Relaxed structures: I4/mmm Cs2HgO2(101) on P3221 SiO2(10-11)

3 cells of Cs2HgO2(101) on 3 of SiO2(10-11), with [1-3-1] along [1-10-1]; the film is strained by +4.7% and −3.9% in the plane and +0.7% along its normal. The learned potential PET-MAD placed the film on the substrate, for up to three pairs of terminations. DFT then relaxed up to 6 Å on each side of the interface, with the rest of the substrate held and the rest of the film rigid, and the same atoms of each slab alone.

The interface (30 Cs, 15 Hg, 138 O and 54 Si atoms), relaxed in r2SCAN+rVV10:
237
Lattice="-7.311 -6.8404 0 7.311 -6.8404 0 0 0 53.76" pbc="T T F"
O -4.094 -6.699 6.643
O 0.78 -6.699 6.643
O 5.654 -6.699 6.643
O -1.694 -8.196 6.79
O 3.18 -8.196 6.79
O 0.743 -1.355 6.79
Si -2.732 -6.988 7.253
Si 2.142 -6.988 7.253
Si 7.016 -6.988 7.253
O -3.172 -10.365 7.375
O 1.702 -10.365 7.375
O -0.735 -3.524 7.375
Si -1.994 -9.377 7.832
Si 2.88 -9.377 7.832
Si 0.443 -2.537 7.832
O 0.51 -12.634 7.987
O -1.927 -5.794 7.987
O 2.947 -5.794 7.987
Si 0.67 -11.102 8.38
O -0.741 -10.239 8.397
Si -1.767 -4.262 8.38
Si 3.107 -4.262 8.38
O -3.178 -3.399 8.397
O 1.696 -3.399 8.397
O -2.891 -8.199 8.831
O 1.983 -8.199 8.831
O -0.454 -1.358 8.831
O 1.455 -11.072 9.829
O -0.982 -4.232 9.829
O 3.892 -4.232 9.829
Si -3.702 -7.757 10.222
Si 1.172 -7.757 10.222
Si 6.046 -7.757 10.222
O -3.898 -6.143 10.2
O 0.976 -6.143 10.2
O 5.85 -6.143 10.2
O -5.158 -8.42 10.423
O -0.284 -8.42 10.423
O 4.59 -8.42 10.423
Si -4.792 -4.936 10.84
Si 0.082 -4.936 10.84
Si 4.956 -4.936 10.84
O -1.33 -10.636 11.418
O -2.744 -8.309 11.397
O 2.13 -8.309 11.397
O -3.767 -3.795 11.418
O 1.107 -3.795 11.418
O -0.307 -1.468 11.397
Si -1.305 -9.024 11.545
Si 3.569 -9.024 11.545
Si 1.132 -2.183 11.545
O -5.636 -5.576 12.055
O -0.762 -5.576 12.055
O 4.112 -5.576 12.055
O -0.762 -8.64 13.013
O 4.112 -8.64 13.013
O 1.675 -1.8 13.013
Si 1.132 -12.033 13.523
Si -1.305 -5.192 13.523
Si 3.569 -5.192 13.523
O -0.345 -12.648 13.718
O 1.107 -10.421 13.65
O -2.782 -5.807 13.718
O 2.092 -5.807 13.718
O -1.33 -3.581 13.65
O 3.544 -3.581 13.65
Si -4.701 -9.226 14.195
Si 0.173 -9.226 14.195
Si -2.264 -2.385 14.195
O -3.767 -8.031 14.74
O 1.107 -8.031 14.74
O 5.981 -8.031 14.74
O -5.219 -5.804 14.672
O -0.345 -5.804 14.672
O 4.529 -5.804 14.672
Si -3.742 -6.419 14.867
Si 1.132 -6.419 14.867
Si 6.006 -6.419 14.867
O -0.762 -9.812 15.377
O 4.112 -9.812 15.377
O 1.675 -2.971 15.377
O -0.762 -12.876 16.335
O -3.199 -6.035 16.335
O 1.675 -6.035 16.335
Si -1.305 -9.428 16.845
Si 3.569 -9.428 16.845
Si 1.132 -2.588 16.845
O -2.782 -10.043 17.04
O 2.092 -10.043 17.04
O -6.204 -7.816 16.972
O -1.33 -7.816 16.972
O 3.544 -7.816 16.972
O -0.345 -3.202 17.04
Si 0.173 -13.462 17.517
Si -2.264 -6.621 17.517
Si 2.61 -6.621 17.517
O -0.345 -10.04 17.993
O -2.782 -3.2 17.993
O 2.092 -3.2 17.993
O 1.107 -12.267 18.062
O -1.33 -5.426 18.062
O 3.544 -5.426 18.062
Si 1.132 -10.655 18.188
Si -1.305 -3.814 18.188
Si 3.569 -3.814 18.188
O -3.199 -7.207 18.698
O 1.675 -7.207 18.698
O 6.549 -7.207 18.698
O -3.199 -10.271 19.657
O 1.675 -10.271 19.657
O -0.762 -3.431 19.657
Si 6.024 -6.956 20.19
Si -3.746 -6.898 20.169
Si 1.149 -6.88 20.205
O -5.182 -7.64 20.302
O -1.542 -12.223 20.386
O 4.654 -7.799 20.358
O -3.902 -5.3 20.421
O 1 -5.273 20.352
O -0.237 -7.66 20.477
Si -2.426 -10.971 20.885
Si 2.441 -10.934 20.912
Si 0.047 -4.093 20.911
O -2.749 -7.547 21.238
O 2.245 -7.367 21.302
O -0.242 -0.619 21.331
O -1.422 -9.849 21.436
Si 3.614 -8.159 21.529
Si 1.207 -1.299 21.519
O 3.323 -9.752 21.617
Si -1.317 -8.23 21.56
O 0.982 -2.904 21.564
O 1.321 -11.583 21.88
O -1.008 -4.77 21.934
O 3.81 -4.696 21.959
O 4.386 -7.667 22.948
O -5.268 -7.639 22.91
O -0.981 -7.886 23.063
O -0.744 -12.451 23.328
Si 0.606 -11.488 23.347
O -3.136 -5.585 23.384
Si -1.687 -4.768 23.413
Si 3.201 -4.561 23.468
O 1.737 -5.19 23.614
O -1.913 -3.202 23.729
O 0.395 -9.986 23.757
O -4.004 -9.848 23.873
Si 5.326 -6.464 23.895
Si -4.437 -6.369 23.909
O -5.63 -5.39 24.318
Si -5.069 -8.771 24.44
Si -0.254 -8.592 24.388
O 4.221 -5.424 24.412
Si 4.588 -8.851 24.454
O -0.723 -5.409 24.525
O 0.946 -7.494 24.611
Si 0.837 -5.897 24.817
O 5.649 -7.641 24.936
O 0.873 -2.366 24.938
O -4.178 -7.5 25.028
O 3.357 -9.168 25.285
O -1.192 -8.868 25.586
O 1.218 -5.427 26.29
Cs -0.958 -3.056 27.093
Cs -1.536 -11.168 27.221
Cs -2.056 -6.897 27.397
Hg 2.432 -6.154 27.779
O 0.79 -11.38 28.647
Hg -4.591 -4.583 28.894
O 0.854 -2.229 28.9
Hg -4.522 -9.146 28.971
O -2.566 -9.187 29.199
O 3.52 -6.653 29.276
O -2.652 -4.628 29.282
Cs 6.967 -6.775 30.081
Cs 0.026 -9.065 30.213
Cs -0.125 -4.471 30.428
Cs 4.081 -9.003 31.318
Cs -3.19 -6.875 31.538
Cs 4.115 -4.592 31.485
O -0.516 -11.121 32.31
O -0.535 -6.639 32.343
O -0.541 -2.041 32.344
Hg 1.315 -11.423 32.946
Hg 1.315 -6.863 32.946
Hg 1.315 -2.303 32.946
O -4.198 -9.551 33.622
O 3.113 -7.271 33.622
O -4.198 -4.991 33.622
Cs -1.466 -9.068 34.334
Cs 5.845 -6.788 34.334
Cs -1.466 -4.508 34.334
Cs 2.891 -9.233 35.758
Cs -4.42 -6.952 35.758
Cs 2.891 -4.672 35.758
O -1.685 -11.028 36.475
O -1.685 -6.468 36.475
O -1.685 -1.908 36.475
Hg 0.116 -11.423 37.149
Hg 0.116 -6.863 37.149
Hg 0.116 -2.303 37.149
O 1.914 -11.832 37.825
O 1.914 -7.271 37.825
O 1.914 -2.711 37.825
Cs -2.665 -9.068 38.536
Cs 4.646 -6.788 38.536
Cs -2.665 -4.508 38.536
Cs 1.692 -9.233 39.961
Cs -5.619 -6.952 39.961
Cs 1.692 -4.672 39.961
O 4.427 -8.748 40.677
O -2.884 -6.468 40.677
O 4.427 -4.188 40.677
Hg -1.083 -11.423 41.351
Hg -1.083 -6.863 41.351
Hg -1.083 -2.303 41.351
O 0.714 -11.832 42.027
O 0.714 -7.271 42.027
O 0.714 -2.711 42.027
Cs -3.952 -9.232 42.901
Cs 3.359 -6.952 42.901
Cs -3.952 -4.671 42.901
Cs 0.331 -9.336 44.194
Cs -6.98 -7.056 44.194
Cs 0.331 -4.776 44.194
O 2.981 -9.175 45.336
O -4.33 -6.895 45.336
O 2.981 -4.615 45.336
Hg -2.389 -6.994 45.703
Hg 4.922 -4.714 45.703
Hg -2.389 -2.434 45.703
O -0.468 -11.665 45.995
O -0.468 -7.104 45.995
O -0.468 -2.544 45.995
Cs 2.002 -11.479 47.051
Cs 2.002 -6.919 47.051
Cs 2.002 -2.358 47.051

The strained slab of I4/mmm Cs2HgO2(101) alone (30 Cs, 15 Hg and 30 O atoms), relaxed in r2SCAN+rVV10:
75
Lattice="-7.311 -6.8404 0 7.311 -6.8404 0 0 0 33.6" pbc="T T F"
Cs -1.865 -11.438 7.015
Cs -1.861 -6.878 7.019
Cs -1.864 -2.316 7.017
O 0.62 -11.303 8.018
O 0.621 -6.743 8.03
O 0.62 -2.185 8.024
Hg -4.771 -9.11 8.322
Hg 2.541 -6.829 8.327
Hg -4.772 -4.549 8.319
O -2.828 -9.192 8.674
O 4.485 -6.911 8.677
O -2.83 -4.632 8.675
Cs -0.175 -9.062 9.815
Cs 7.139 -6.779 9.814
Cs -0.175 -4.499 9.816
Cs 4.103 -9.13 11.082
Cs -3.208 -6.845 11.079
Cs 4.102 -4.566 11.081
O -0.572 -11.162 11.976
O -0.572 -6.601 11.976
O -0.572 -2.041 11.975
Hg 1.275 -11.429 12.579
Hg 1.275 -6.869 12.579
Hg 1.275 -2.309 12.579
O -4.238 -9.557 13.255
O 3.073 -7.277 13.255
O -4.238 -4.997 13.255
Cs -1.506 -9.074 13.966
Cs 5.805 -6.794 13.966
Cs -1.506 -4.513 13.966
Cs 2.851 -9.239 15.391
Cs -4.46 -6.958 15.391
Cs 2.851 -4.678 15.391
O -1.725 -11.034 16.107
O -1.725 -6.474 16.107
O -1.725 -1.914 16.107
Hg 0.076 -11.429 16.781
Hg 0.076 -6.869 16.781
Hg 0.076 -2.309 16.781
O 1.873 -11.838 17.457
O 1.873 -7.277 17.457
O 1.873 -2.717 17.457
Cs -2.705 -9.074 18.169
Cs 4.606 -6.794 18.169
Cs -2.705 -4.513 18.169
Cs 1.652 -9.239 19.593
Cs -5.659 -6.958 19.593
Cs 1.652 -4.678 19.593
O 4.387 -8.754 20.31
O -2.924 -6.474 20.31
O 4.387 -4.194 20.31
Hg -1.124 -11.429 20.983
Hg -1.124 -6.869 20.983
Hg -1.124 -2.309 20.983
O 0.674 -11.838 21.659
O 0.674 -7.277 21.659
O 0.674 -2.717 21.659
Cs -3.993 -9.238 22.533
Cs 3.319 -6.957 22.533
Cs -3.993 -4.677 22.533
Cs 0.291 -9.342 23.826
Cs -7.02 -7.062 23.826
Cs 0.291 -4.782 23.826
O 2.941 -9.181 24.968
O -4.37 -6.901 24.968
O 2.941 -4.621 24.968
Hg -2.429 -7 25.335
Hg 4.882 -4.72 25.335
Hg -2.429 -2.44 25.335
O -0.508 -11.671 25.628
O -0.508 -7.11 25.628
O -0.508 -2.55 25.628
Cs 1.962 -11.485 26.683
Cs 1.962 -6.925 26.683
Cs 1.962 -2.364 26.683

The interface (30 Cs, 15 Hg, 138 O and 54 Si atoms), relaxed in r2SCAN+rVV10:
237
Lattice="-7.311 -6.8404 0 7.311 -6.8404 0 0 0 56" pbc="T T F"
O -0.618 -11.086 6.572
O -3.055 -4.245 6.572
O 1.819 -4.245 6.572
Si -1.241 -10.576 7.865
Si -3.678 -3.736 7.865
Si 1.196 -3.736 7.865
O -1.223 -8.845 8.065
O 3.651 -8.845 8.065
O 1.214 -2.004 8.065
O -2.802 -10.886 8.253
O 2.072 -10.886 8.253
O -0.365 -4.046 8.253
Si -1.845 -7.809 9.028
Si 3.029 -7.809 9.028
Si 0.592 -0.969 9.028
O -6.16 -6.359 9.123
O -1.286 -6.359 9.123
O 3.588 -6.359 9.123
Si 1.095 -11.535 9.314
O -0.416 -11.012 9.261
Si -1.342 -4.695 9.314
Si 3.532 -4.695 9.314
O -2.853 -4.172 9.261
O 2.021 -4.172 9.261
O -3.141 -8.167 9.87
O 1.733 -8.167 9.87
O -0.704 -1.326 9.87
O 1.631 -11.27 10.822
O -0.806 -4.429 10.822
O 4.068 -4.429 10.822
Si -3.751 -7.775 11.344
Si 1.123 -7.775 11.344
Si 5.997 -7.775 11.344
O -5.261 -8.377 11.439
O -0.387 -8.377 11.439
O 4.487 -8.377 11.439
O -3.767 -6.181 11.447
O 1.107 -6.181 11.447
O 5.981 -6.181 11.447
Si -4.716 -4.979 11.973
Si 0.158 -4.979 11.973
Si 5.032 -4.979 11.973
O -1.33 -10.636 12.518
O -2.799 -8.429 12.459
O 2.075 -8.429 12.459
O -3.767 -3.795 12.518
O 1.107 -3.795 12.518
O -0.362 -1.588 12.459
Si -1.305 -9.024 12.645
Si 3.569 -9.024 12.645
Si 1.132 -2.183 12.645
O -5.636 -5.576 13.155
O -0.762 -5.576 13.155
O 4.112 -5.576 13.155
O -0.762 -8.64 14.113
O 4.112 -8.64 14.113
O 1.675 -1.8 14.113
Si 1.132 -12.033 14.623
Si -1.305 -5.192 14.623
Si 3.569 -5.192 14.623
O -0.345 -12.648 14.818
O 1.107 -10.421 14.75
O -2.782 -5.807 14.818
O 2.092 -5.807 14.818
O -1.33 -3.581 14.75
O 3.544 -3.581 14.75
Si -4.701 -9.226 15.295
Si 0.173 -9.226 15.295
Si -2.264 -2.385 15.295
O -3.767 -8.031 15.84
O 1.107 -8.031 15.84
O 5.981 -8.031 15.84
O -5.219 -5.804 15.772
O -0.345 -5.804 15.772
O 4.529 -5.804 15.772
Si -3.742 -6.419 15.967
Si 1.132 -6.419 15.967
Si 6.006 -6.419 15.967
O -0.762 -9.812 16.477
O 4.112 -9.812 16.477
O 1.675 -2.971 16.477
O -0.762 -12.876 17.435
O -3.199 -6.035 17.435
O 1.675 -6.035 17.435
Si -1.305 -9.428 17.945
Si 3.569 -9.428 17.945
Si 1.132 -2.588 17.945
O -2.782 -10.043 18.14
O 2.092 -10.043 18.14
O -6.204 -7.816 18.072
O -1.33 -7.816 18.072
O 3.544 -7.816 18.072
O -0.345 -3.202 18.14
Si 0.173 -13.462 18.616
Si -2.264 -6.621 18.616
Si 2.61 -6.621 18.616
O -0.345 -10.04 19.093
O -2.782 -3.2 19.093
O 2.092 -3.2 19.093
O 1.107 -12.267 19.162
O -1.33 -5.426 19.162
O 3.544 -5.426 19.162
Si 1.132 -10.655 19.288
Si -1.305 -3.814 19.288
Si 3.569 -3.814 19.288
O -3.199 -7.207 19.798
O 1.675 -7.207 19.798
O 6.549 -7.207 19.798
O -3.199 -10.271 20.756
O 1.675 -10.271 20.756
O -0.762 -3.431 20.756
Si -3.84 -6.789 21.203
Si 1.035 -6.782 21.203
Si 5.916 -6.787 21.208
O -5.355 -7.358 21.29
O -0.482 -7.35 21.277
O 4.398 -7.353 21.293
O -1.348 -12.048 21.439
O -3.784 -5.212 21.439
O 1.073 -5.208 21.464
Si -2.273 -10.819 21.967
Si 2.597 -10.825 21.961
Si 0.14 -3.979 21.982
O -1.26 -9.613 22.318
O 3.606 -9.621 22.332
O 1.157 -2.779 22.343
Si -1.275 -8.038 22.514
Si 3.599 -8.044 22.525
O -2.92 -7.476 22.529
O 1.956 -7.465 22.537
Si 1.157 -1.202 22.528
O -0.481 -0.625 22.546
O 1.69 -11.253 23.198
O -0.769 -4.385 23.23
O 4.161 -4.396 23.232
O -5.337 -7.629 23.849
O -0.467 -7.608 23.836
O 4.401 -7.629 23.854
Si -3.759 -7.616 24.232
Si 1.109 -7.619 24.227
Si 5.976 -7.617 24.255
O -3.139 -9.019 24.629
O 1.721 -9.031 24.597
O -0.714 -2.183 24.64
Si 1.378 -10.648 24.709
Si -1.046 -3.8 24.762
Si 3.857 -3.801 24.751
O -0.179 -10.769 24.999
O 1.581 -6.389 25.033
O 6.43 -6.366 25.029
O -3.291 -6.345 24.971
O 2.3 -3.945 25.047
O -2.587 -3.922 25.116
O 2.32 -11.354 25.755
O -0.079 -4.518 25.781
O 4.789 -4.5 25.816
Si -0.96 -11.829 26.04
Si -3.445 -5.02 26.042
Si 1.469 -5.013 26.026
O -0.387 -12.048 27.431
O -3.068 -5.311 27.486
O 1.966 -5.232 27.452
Cs -5.42 -5.253 29.46
Cs 2.089 -7.386 29.562
Cs 2.096 -3.07 29.586
O -0.391 -7.593 30.769
O -0.389 -2.993 30.773
Hg -2.312 -7.546 31.048
O -0.427 -12.148 31.095
Hg -2.308 -2.931 31.055
Hg 4.959 -5.241 31.229
O -4.23 -7.513 31.445
O 3.088 -9.694 31.457
O 3.015 -5.18 31.495
Cs 0.451 -9.798 32.484
Cs 0.353 -5.279 32.473
Cs 0.449 -0.768 32.51
Cs -3.926 -9.769 33.737
Cs 3.38 -7.497 33.733
Cs -3.948 -5.233 33.653
O 0.752 -12.299 34.703
O 0.748 -7.721 34.681
O 0.741 -3.19 34.672
Hg -1.111 -12.028 35.238
Hg -1.111 -7.467 35.238
Hg -1.111 -2.907 35.238
O 4.403 -9.339 35.913
O -2.908 -7.059 35.913
O 4.403 -4.779 35.913
Cs 1.67 -9.823 36.625
Cs -5.641 -7.543 36.625
Cs 1.67 -5.263 36.625
Cs -2.687 -9.658 38.05
Cs 4.624 -7.378 38.05
Cs -2.687 -5.098 38.05
O 1.889 -7.862 38.766
O -5.422 -5.582 38.766
O 1.889 -3.302 38.766
Hg 0.088 -12.028 39.44
Hg 0.089 -7.467 39.44
Hg 0.088 -2.907 39.44
O -1.709 -11.619 40.116
O -1.709 -7.059 40.116
O -1.709 -2.499 40.116
Cs 2.869 -9.823 40.827
Cs -4.442 -7.543 40.827
Cs 2.869 -5.263 40.827
Cs -1.488 -9.658 42.252
Cs 5.823 -7.378 42.252
Cs -1.488 -5.098 42.252
O 3.089 -7.862 42.968
O -4.222 -5.582 42.968
O 3.089 -3.302 42.968
Hg 1.288 -12.028 43.642
Hg 1.288 -7.467 43.642
Hg 1.288 -2.907 43.642
O -0.51 -11.619 44.318
O -0.51 -7.059 44.318
O -0.51 -2.499 44.318
Cs 4.157 -9.659 45.192
Cs -3.154 -7.379 45.192
Cs 4.157 -5.099 45.192
Cs -0.126 -9.555 46.485
Cs -0.126 -4.995 46.485
Cs -0.126 -0.434 46.485
O -2.777 -9.716 47.627
O 4.534 -7.435 47.627
O -2.777 -5.155 47.627
Hg 2.593 -7.336 47.994
Hg -4.718 -5.056 47.994
Hg 2.593 -2.776 47.994
O 0.672 -11.786 48.286
O 0.672 -7.226 48.286
O 0.672 -2.666 48.286
Cs -1.798 -11.972 49.342
Cs -1.798 -7.412 49.342
Cs -1.798 -2.851 49.342
